Relaxed surfaces of KMg2Au3 (Cmcm)

Miller indices refer to the conventional cell with roughly a = 11.2 Å, b = 8.9 Å, c = 5.9 Å. A slab's termination, or an adsorbate's site, needn't be the most stable one. Unless it was free, the lattice is the bulk crystal's, which may come from another functional.

A (110) slab (24 Au, 8 K and 16 Mg atoms), relaxed in r2SCAN with the first 16 atoms held:
48
Lattice="7.0964 0 0 0 12.0821 0 0 0 29.0745" pbc="T T F"
Mg 1.443 0 12.544
Mg 1.443 3.021 12.544
Mg 1.443 6.041 12.544
Mg 1.443 9.062 12.544
K 5.128 1.51 13.566
K 5.128 7.551 13.566
Au 0.156 4.531 14.537
Au 0.156 10.572 14.537
Au 1.418 1.51 14.769
Au 1.418 7.551 14.769
K 3.542 4.531 15.74
K 3.542 10.572 15.74
Mg 0.131 0 16.762
Mg 0.131 3.021 16.762
Mg 0.131 6.041 16.762
Mg 0.131 9.062 16.762
Au 5.406 10.572 7.913
Au 6.091 1.222 8.107
Au 6.091 7.839 8.107
K 1.427 4.531 8.917
K 1.539 10.572 8.918
Mg 5.17 2.971 9.951
Mg 5.17 6.091 9.951
Mg 5.016 9.076 10.133
Mg 5.016 12.067 10.133
Au 0.264 1.476 10.582
Au 0.264 7.586 10.582
Au 3.009 1.623 10.761
Au 3.009 7.438 10.761
Au 3.537 4.531 11.601
Au 6.346 4.531 11.871
Au 3.568 10.572 11.938
Au 6.33 10.572 11.966
Au 2.321 1.51 17.411
Au 2.321 7.551 17.411
Au 5.115 1.554 17.503
Au 5.115 7.508 17.503
Au 5.694 4.531 18.561
Au 1.366 4.531 18.658
Au 1.48 10.572 18.724
Au 5.832 10.572 18.679
Mg 3.668 9.103 19.181
Mg 3.668 12.041 19.181
Mg 3.592 3.04 19.259
Mg 3.592 6.022 19.259
K 0.143 1.6 20.23
K 0.143 7.462 20.23
Au 2.533 4.531 21.196

A (110) slab (12 Au, 4 K and 8 Mg atoms), relaxed in r2SCAN with the first 8 atoms held:
24
Lattice="6.041 0 0 0 7.0964 0 0 0 28.1031" pbc="T T F"
Au 1.51 3.554 11.84
Au 1.51 6.322 11.929
Mg 0 1.443 12.544
Mg 3.021 1.443 12.544
K 4.531 5.128 13.566
Au 1.51 0.156 14.537
Au 4.531 1.418 14.769
K 1.51 3.542 15.74
Au 1.51 5.494 7.892
Au 4.531 6.007 8.054
K 1.51 1.569 8.897
Mg 0 5.099 10.029
Mg 3.021 5.099 10.029
Au 4.531 0.267 10.556
Au 4.531 3.022 10.806
Mg 0.008 0.073 16.75
Mg 3.013 0.073 16.75
Au 4.531 2.263 17.42
Au 4.531 5.058 17.447
Au 1.51 1.421 18.731
Au 1.51 5.761 18.667
Mg 0.033 3.603 19.2
Mg 2.988 3.603 19.2
K 4.531 0.066 20.138

A (010) slab (18 Au, 6 K and 12 Mg atoms), relaxed in r2SCAN:
36
Lattice="6.041 0 0 0 11.4665 0 0 0 27.5489" pbc="T T F"
K 4.531 0 8.425
Au 1.51 1.453 8.454
Au 1.51 10.013 8.454
Au 4.531 5.733 9.155
Mg 0.022 3.494 9.548
Mg 2.998 3.494 9.548
Mg 0.022 7.972 9.548
Mg 2.998 7.972 9.548
Au 1.51 5.733 10.166
K 1.51 0 11.264
Au 4.531 2.263 11.378
Au 4.531 9.203 11.378
Au 1.51 3.562 11.959
Au 1.51 7.905 11.959
K 4.531 5.733 12.417
Au 4.531 0 13.001
Mg 0 2.229 13.774
Mg 3.021 2.229 13.774
Mg 0 9.238 13.774
Mg 3.021 9.238 13.774
Au 1.51 0 14.548
K 1.51 5.733 15.132
Au 4.531 3.562 15.59
Au 4.531 7.905 15.59
Au 1.51 2.263 16.171
Au 1.51 9.203 16.171
K 4.531 0 16.285
Au 4.531 5.733 17.383
Mg 3.043 3.494 18.001
Mg 6.019 3.494 18.001
Mg 3.043 7.972 18.001
Mg 6.019 7.972 18.001
Au 1.51 5.733 18.393
K 1.51 0 19.124
Au 4.531 1.453 19.094
Au 4.531 10.013 19.094

A (120) slab (36 Au, 12 K and 24 Mg atoms), relaxed in r2SCAN with the first 28 atoms held:
72
Lattice="6.041 0 0 0 24.4107 0 0 0 27.2194" pbc="T T F"
Au 1.51 2.243 11.424
Au 4.531 11.955 11.582
Au 1.51 10.678 11.709
K 1.51 14.265 11.927
Mg 0 18.089 11.89
Mg 3.021 18.089 11.89
Au 4.531 20.39 11.866
Au 1.51 23.969 12.105
Au 4.531 16.255 13.15
K 4.531 1.549 13.328
Au 1.51 19.834 13.389
Mg 0 22.136 13.365
Mg 3.021 22.136 13.365
Au 4.531 5.136 13.546
Au 1.51 3.859 13.673
Au 4.531 13.571 13.831
K 1.51 7.446 13.892
Mg 0 11.27 13.854
Mg 3.021 11.27 13.854
Au 1.51 17.15 14.069
Au 4.531 9.436 15.114
Mg 0 15.316 15.33
Mg 3.021 15.316 15.33
K 4.531 19.14 15.292
Au 1.51 13.015 15.353
Au 4.531 22.727 15.511
Au 1.51 21.45 15.638
Au 4.531 6.751 15.795
Au 1.51 24.33 7.917
K 1.51 3.532 8.107
Mg 3.053 7.388 8.118
Mg 6.008 7.388 8.118
Au 4.531 9.633 8.256
Au 1.51 13.744 8.839
Au 4.531 5.422 9.168
Au 1.51 9.2 9.37
Mg 0.025 11.521 9.429
Mg 2.996 11.521 9.429
K 4.531 15.23 9.45
Au 4.531 18.52 9.731
Au 4.531 2.762 9.908
Au 1.51 16.942 9.929
K 1.51 21.15 9.889
Mg 3.042 0.519 9.956
Mg 6.02 0.519 9.956
Au 1.51 6.495 10.185
Au 4.531 23.081 11.182
Mg 0.004 4.599 11.389
Mg 3.016 4.599 11.389
K 4.531 8.427 11.438
K 1.51 0.568 15.781
Mg 3.025 4.395 15.831
Mg 6.037 4.395 15.831
Au 1.51 10.324 16.037
Au 4.531 2.5 17.035
Au 1.51 6.232 17.312
Mg 0.021 8.475 17.263
Mg 2.999 8.475 17.263
K 4.531 12.255 17.331
Au 4.531 16.463 17.29
Au 1.51 14.885 17.489
K 1.51 18.175 17.769
Mg 3.045 21.884 17.79
Mg 6.016 21.884 17.79
Au 4.531 24.205 17.849
Au 1.51 3.572 18.052
Au 4.531 19.661 18.381
Au 1.51 23.772 18.963
Mg 0.033 1.607 19.102
Mg 2.988 1.607 19.102
K 4.531 5.462 19.112
Au 4.531 9.075 19.303

A (110) slab (24 Au, 8 K and 16 Mg atoms), relaxed in r2SCAN with the first 16 atoms held:
48
Lattice="7.0964 0 0 0 12.0821 0 0 0 29.3061" pbc="T T F"
Mg 1.443 0 12.544
Mg 1.443 3.021 12.544
Mg 1.443 6.041 12.544
Mg 1.443 9.062 12.544
K 5.128 1.51 13.566
K 5.128 7.551 13.566
Au 0.156 4.531 14.537
Au 0.156 10.572 14.537
Au 1.418 1.51 14.769
Au 1.418 7.551 14.769
K 3.542 4.531 15.74
K 3.542 10.572 15.74
Mg 0.131 0 16.762
Mg 0.131 3.021 16.762
Mg 0.131 6.041 16.762
Mg 0.131 9.062 16.762
Au 5.189 10.805 7.874
Au 6.113 1.406 8.105
K 1.495 10.699 8.933
K 1.434 4.505 9.049
Mg 5.042 9.089 9.874
Mg 5.12 3.022 9.98
Mg 5.075 0.03 10.149
Mg 5.019 6.138 10.191
Au 0.248 1.529 10.607
Au 0.112 7.623 10.58
Au 2.878 7.642 10.649
Au 3.005 1.583 10.776
Au 3.555 4.463 11.764
Au 3.548 10.544 11.804
Au 6.355 4.513 11.89
Au 6.325 10.508 11.924
Au 2.316 1.528 17.416
Au 2.345 7.615 17.382
Au 5.116 1.578 17.542
Au 5.122 7.579 17.503
Au 5.666 4.458 18.53
Au 1.326 4.512 18.699
Au 1.462 10.5 18.726
Au 5.793 10.481 18.658
Mg 3.651 11.985 19.116
Mg 3.595 6.011 19.157
Mg 3.551 3.019 19.326
Mg 3.628 9.034 19.432
K 0.14 1.536 20.257
K 0.079 7.424 20.374
Au 2.558 4.635 21.201
Au 3.481 7.319 21.433
